Relaxed surfaces of ScGaO3 (P63cm)

Miller indices refer to the conventional cell with roughly a = 5.7 Å, c = 11.5 Å. A slab's termination, or an adsorbate's site, needn't be the most stable one. Unless it was free, the lattice is the bulk crystal's, which may come from another functional.

A (11-20) slab with OH added as an adsorbate (18 Ga, 1 H, 55 O and 18 Sc atoms, net moment 1 μB), relaxed in RPBE with the first 51 atoms held:
92
Lattice="10.1061 0 0 0 11.7055 0 0 0 22.9762" pbc="T T F"
O 0 1.456 6.191
O 3.27 4.998 6.321
O 6.836 4.998 6.321
O 3.46 1.321 6.375
O 6.646 1.321 6.375
O 0 5.12 6.441
Ga 3.366 3.167 6.595
Ga 6.74 3.167 6.595
Ga 0 3.289 6.576
O 1.678 8.553 7.24
O 8.428 8.553 7.24
O 5.053 9.546 7.273
Sc 5.053 0.091 7.382
Sc 1.653 0.663 7.388
Sc 8.453 0.663 7.388
Sc 5.053 5.661 7.44
Sc 1.713 6.226 7.393
Sc 8.393 6.226 7.393
O 1.676 2.961 7.557
O 8.43 2.961 7.557
O 5.053 3.44 7.568
O 0 11.05 7.899
Ga 0 9.07 7.977
Ga 3.355 9.055 8.026
Ga 6.751 9.055 8.026
O 3.571 6.987 8.141
O 6.535 6.987 8.141
O 3.144 11.066 8.255
O 6.962 11.066 8.255
O 0 6.918 8.434
O 5.053 1.21 9.155
O 1.855 5.13 9.244
O 8.251 5.13 9.244
O 1.526 1.24 9.413
O 8.58 1.24 9.413
Ga 1.685 3.205 9.489
Ga 5.053 3.18 9.5
Ga 8.421 3.205 9.489
O 5.053 5.112 9.521
O 0 9.406 10.037
O 3.367 8.764 10.056
O 6.739 8.764 10.056
Sc 0 5.855 10.222
Sc 3.364 6.315 10.217
Sc 6.742 6.315 10.217
Sc 0 0.002 10.254
Sc 3.364 0.462 10.259
Sc 6.742 0.462 10.259
O 3.367 2.912 10.421
O 6.739 2.912 10.421
O 0 3.553 10.439
O 5.053 10.984 10.934
Ga 5.053 9.032 10.979
Ga 1.698 9.054 11.037
Ga 8.408 9.054 11.037
O 1.528 7.101 11.065
O 8.578 7.101 11.064
O 1.863 10.986 11.239
O 8.244 10.986 11.24
O 5.053 7.047 11.313
O 0.001 0.918 12.128
O 3.126 5.187 12.192
O 6.981 5.187 12.191
O 3.575 1.158 12.329
O 6.531 1.157 12.329
Ga 3.359 3.211 12.42
Ga 6.747 3.21 12.42
Ga 10.105 3.366 12.532
O 10.105 5.251 12.573
O 5.052 9.309 12.864
O 1.718 8.822 12.979
O 8.39 8.822 12.977
Sc 5.053 11.508 13.022
Sc 1.803 0.314 13.127
Sc 8.304 0.313 13.127
Sc 5.054 5.927 13.08
Sc 1.681 6.573 13.108
Sc 8.424 6.574 13.107
O 1.635 2.69 13.175
O 8.47 2.688 13.176
O 5.053 3.685 13.199
Ga 10.105 9.11 13.873
O 3.466 7.099 14.072
O 6.64 7.102 14.073
Ga 3.563 9.004 14.123
Ga 6.536 9.003 14.127
O 3.26 10.888 14.11
O 6.845 10.887 14.11
O 0 10.961 14.066
O -0.001 7.288 14.309
O 5.049 9.029 15.531
H 5.048 8.147 15.942

A (11-20) slab with OH added as an adsorbate (18 Ga, 1 H, 55 O and 18 Sc atoms, net moment 1 μB), relaxed in RPBE with the first 51 atoms held:
92
Lattice="10.1061 0 0 0 11.7055 0 0 0 22.9762" pbc="T T F"
O 0 1.456 6.191
O 3.27 4.998 6.321
O 6.836 4.998 6.321
O 3.46 1.321 6.375
O 6.646 1.321 6.375
O 0 5.12 6.441
Ga 3.366 3.167 6.595
Ga 6.74 3.167 6.595
Ga 0 3.289 6.576
O 1.678 8.553 7.24
O 8.428 8.553 7.24
O 5.053 9.546 7.273
Sc 5.053 0.091 7.382
Sc 1.653 0.663 7.388
Sc 8.453 0.663 7.388
Sc 5.053 5.661 7.44
Sc 1.713 6.226 7.393
Sc 8.393 6.226 7.393
O 1.676 2.961 7.557
O 8.43 2.961 7.557
O 5.053 3.44 7.568
O 0 11.05 7.899
Ga 0 9.07 7.977
Ga 3.355 9.055 8.026
Ga 6.751 9.055 8.026
O 3.571 6.987 8.141
O 6.535 6.987 8.141
O 3.144 11.066 8.255
O 6.962 11.066 8.255
O 0 6.918 8.434
O 5.053 1.21 9.155
O 1.855 5.13 9.244
O 8.251 5.13 9.244
O 1.526 1.24 9.413
O 8.58 1.24 9.413
Ga 1.685 3.205 9.489
Ga 5.053 3.18 9.5
Ga 8.421 3.205 9.489
O 5.053 5.112 9.521
O 0 9.406 10.037
O 3.367 8.764 10.056
O 6.739 8.764 10.056
Sc 0 5.855 10.222
Sc 3.364 6.315 10.217
Sc 6.742 6.315 10.217
Sc 0 0.002 10.254
Sc 3.364 0.462 10.259
Sc 6.742 0.462 10.259
O 3.367 2.912 10.421
O 6.739 2.912 10.421
O 0 3.553 10.439
Ga 5.053 9.03 10.98
Ga 1.656 9.053 11.049
Ga 8.449 9.053 11.049
O 5.053 10.965 10.952
O 1.542 7.105 11.082
O 8.564 7.104 11.081
O 5.053 7.054 11.321
O 1.845 10.967 11.271
O 8.261 10.968 11.271
O 0 1.148 11.959
O 3.156 5.191 12.201
O 6.951 5.191 12.201
O 3.592 1.145 12.321
O 6.514 1.146 12.321
Ga 3.372 3.181 12.45
Ga 6.734 3.181 12.45
O 0 5.119 12.426
Ga 0 3.129 12.47
O 5.053 9.288 12.921
Sc 5.053 11.499 13.027
Sc 1.708 0.438 13.093
Sc 8.398 0.439 13.093
Sc 5.053 5.943 13.087
Sc 1.717 6.457 13.08
Sc 8.388 6.457 13.079
O 1.513 8.763 13.061
O 8.591 8.764 13.058
O 1.692 2.697 13.247
O 8.414 2.697 13.247
O 5.053 3.695 13.217
Ga 3.316 9.022 13.882
Ga 6.79 9.022 13.883
O 0 11.252 14.006
O 3.47 7.174 14.062
O 6.636 7.174 14.062
Ga 10.105 9.42 14.149
O 3.241 10.853 14.114
O 6.865 10.853 14.114
O 10.105 6.425 14.22
H 10.096 7.798 15.835
O 10.092 8.773 15.849

A (11-20) slab with OH added as an adsorbate (18 Ga, 1 H, 55 O and 18 Sc atoms, net moment 1 μB), relaxed in RPBE with the first 51 atoms held:
92
Lattice="10.1061 0 0 0 11.7055 0 0 0 22.9762" pbc="T T F"
O 0 1.456 6.191
O 3.27 4.998 6.321
O 6.836 4.998 6.321
O 3.46 1.321 6.375
O 6.646 1.321 6.375
O 0 5.12 6.441
Ga 3.366 3.167 6.595
Ga 6.74 3.167 6.595
Ga 0 3.289 6.576
O 1.678 8.553 7.24
O 8.428 8.553 7.24
O 5.053 9.546 7.273
Sc 5.053 0.091 7.382
Sc 1.653 0.663 7.388
Sc 8.453 0.663 7.388
Sc 5.053 5.661 7.44
Sc 1.713 6.226 7.393
Sc 8.393 6.226 7.393
O 1.676 2.961 7.557
O 8.43 2.961 7.557
O 5.053 3.44 7.568
O 0 11.05 7.899
Ga 0 9.07 7.977
Ga 3.355 9.055 8.026
Ga 6.751 9.055 8.026
O 3.571 6.987 8.141
O 6.535 6.987 8.141
O 3.144 11.066 8.255
O 6.962 11.066 8.255
O 0 6.918 8.434
O 5.053 1.21 9.155
O 1.855 5.13 9.244
O 8.251 5.13 9.244
O 1.526 1.24 9.413
O 8.58 1.24 9.413
Ga 1.685 3.205 9.489
Ga 5.053 3.18 9.5
Ga 8.421 3.205 9.489
O 5.053 5.112 9.521
O 0 9.406 10.037
O 3.367 8.764 10.056
O 6.739 8.764 10.056
Sc 0 5.855 10.222
Sc 3.364 6.315 10.217
Sc 6.742 6.315 10.217
Sc 0 0.002 10.254
Sc 3.364 0.462 10.259
Sc 6.742 0.462 10.259
O 3.367 2.912 10.421
O 6.739 2.912 10.421
O 0 3.553 10.439
O 8.569 7.101 11.047
Ga 1.673 8.989 11.002
Ga 5.051 9.032 10.974
Ga 8.424 9.058 10.979
O 5.042 10.978 10.963
O 1.525 7.061 11.097
O 1.855 10.945 11.215
O 8.275 11.003 11.244
O 5.069 7.075 11.318
O 0.075 1.091 12.083
O 3.208 5.204 12.14
O 6.954 5.207 12.215
O 6.523 1.128 12.329
O 3.493 1.142 12.37
Ga 3.383 3.226 12.444
Ga 6.743 3.205 12.446
Ga 10.056 3.222 12.46
O 10.027 5.184 12.516
O 8.431 8.818 12.908
O 1.677 8.872 12.945
O 5.066 9.312 12.902
Sc 5.055 11.524 13.044
Sc 1.722 0.155 13.083
Sc 8.39 0.371 13.097
Sc 5.052 5.944 13.09
Sc 8.448 6.516 13.065
O 8.412 2.673 13.234
O 5.065 3.668 13.222
Sc 1.667 6.322 13.234
O 1.66 2.862 13.275
Ga 3.381 8.991 13.866
Ga 6.746 9.021 13.875
Ga 10.103 9.097 13.899
O 10.084 10.94 14.047
O 3.506 7.167 14.077
O 6.651 7.18 14.096
O 6.843 10.861 14.148
O 3.293 10.824 14.179
O 10.09 7.276 14.287
O 1.998 4.71 14.653
H 1.277 4.377 15.215

A (11-20) slab (18 Ga, 54 O and 18 Sc atoms), relaxed in RPBE with the first 51 atoms held:
90
Lattice="10.1061 0 0 0 11.7055 0 0 0 22.9762" pbc="T T F"
O 0 1.456 6.191
O 3.27 4.998 6.321
O 6.836 4.998 6.321
O 3.46 1.321 6.375
O 6.646 1.321 6.375
O 0 5.12 6.441
Ga 3.366 3.167 6.595
Ga 6.74 3.167 6.595
Ga 0 3.289 6.576
O 1.678 8.553 7.24
O 8.428 8.553 7.24
O 5.053 9.546 7.273
Sc 5.053 0.091 7.382
Sc 1.653 0.663 7.388
Sc 8.453 0.663 7.388
Sc 5.053 5.661 7.44
Sc 1.713 6.226 7.393
Sc 8.393 6.226 7.393
O 1.676 2.961 7.557
O 8.43 2.961 7.557
O 5.053 3.44 7.568
O 0 11.05 7.899
Ga 0 9.07 7.977
Ga 3.355 9.055 8.026
Ga 6.751 9.055 8.026
O 3.571 6.987 8.141
O 6.535 6.987 8.141
O 3.144 11.066 8.255
O 6.962 11.066 8.255
O 0 6.918 8.434
O 5.053 1.21 9.155
O 1.855 5.13 9.244
O 8.251 5.13 9.244
O 1.526 1.24 9.413
O 8.58 1.24 9.413
Ga 1.685 3.205 9.489
Ga 5.053 3.18 9.5
Ga 8.421 3.205 9.489
O 5.053 5.112 9.521
O 0 9.406 10.037
O 3.367 8.764 10.056
O 6.739 8.764 10.056
Sc 0 5.855 10.222
Sc 3.364 6.315 10.217
Sc 6.742 6.315 10.217
Sc 0 0.002 10.254
Sc 3.364 0.462 10.259
Sc 6.742 0.462 10.259
O 3.367 2.912 10.421
O 6.739 2.912 10.421
O 0 3.553 10.439
Ga 5.053 9.032 10.976
Ga 1.685 9.057 10.987
Ga 8.421 9.057 10.987
O 5.053 10.965 10.956
O 1.526 7.092 11.063
O 8.58 7.092 11.063
O 1.856 10.983 11.232
O 8.25 10.982 11.232
O 5.053 7.063 11.321
O 0 1.064 12.042
O 3.145 5.214 12.221
O 6.961 5.214 12.221
O 3.571 1.134 12.336
O 6.535 1.134 12.336
Ga 3.355 3.202 12.45
Ga 6.751 3.202 12.45
Ga 0 3.218 12.499
O 0 5.198 12.575
O 1.676 8.813 12.919
O 8.429 8.813 12.919
O 5.053 9.292 12.908
Sc 5.053 11.513 13.037
Sc 1.713 0.372 13.083
Sc 8.393 0.372 13.083
Sc 5.053 5.943 13.094
Sc 1.653 6.516 13.088
Sc 8.453 6.516 13.089
O 1.678 2.701 13.235
O 8.428 2.701 13.235
O 5.053 3.692 13.203
Ga 3.366 9.019 13.882
Ga 6.74 9.019 13.882
Ga 0 9.141 13.901
O 0 10.972 14.036
O 3.46 7.173 14.102
O 6.646 7.173 14.103
O 3.27 10.851 14.155
O 6.836 10.85 14.155
O 0 7.308 14.286
